Relaxed structures: Y2Sc2Ge2N

In Y2Sc2Ge2N, every Sc atom was replaced by Ga or In. Each began in the structure of Y2Sc2Ge2N, and the atoms and the lattice relaxed within its symmetry.

Y2Sc2Ge2N (I4/mmm), relaxed in PBEsol (VASP):
{"group": "I4/mmm", "cell": {"a": 4.262, "c": 14.981}, "sites": [["Ge", "4e", 0, 0, 0.3665], ["N", "2a", 0, 0, 0], ["Sc", "4c", 0, 0.5, 0], ["Y", "4e", 0, 0, 0.1673]]}

Y2Ga2Ge2N (I4/mmm), unstable to distortion according to a learned potential, relaxed in PBEsol (VASP):
{"group": "I4/mmm", "cell": {"a": 4.239, "c": 14.309}, "sites": [["Ga", "4c", 0, 0.5, 0], ["Ge", "4e", 0, 0, 0.3691], ["N", "2a", 0, 0, 0], ["Y", "4e", 0, 0, 0.1589]]}

Y2In2Ge2N (I4/mmm), unstable to distortion according to a learned potential, relaxed in PBEsol (VASP):
{"group": "I4/mmm", "cell": {"a": 4.488, "c": 14.574}, "sites": [["Ge", "4e", 0, 0, 0.3616], ["In", "4c", 0, 0.5, 0], ["N", "2a", 0, 0, 0], ["Y", "4e", 0, 0, 0.1594]]}

Y2Ga2Ge2N (I4/mmm), held on the lattice of Y2Sc2Ge2N, relaxed in r2SCAN (VASP):
{"group": "I4/mmm", "cell": {"a": 4.305, "c": 15.126}, "sites": [["Ga", "4c", 0, 0.5, 0], ["Ge", "4e", 0, 0, 0.368], ["N", "2a", 0, 0, 0], ["Y", "4e", 0, 0, 0.1539]]}

Y2Ga2Ge2N (I4/mmm), held on the lattice of Y2Sc2Ge2N, relaxed in PBEsol (VASP):
{"group": "I4/mmm", "cell": {"a": 4.262, "c": 14.981}, "sites": [["Ga", "4c", 0, 0.5, 0], ["Ge", "4e", 0, 0, 0.3672], ["N", "2a", 0, 0, 0], ["Y", "4e", 0, 0, 0.155]]}
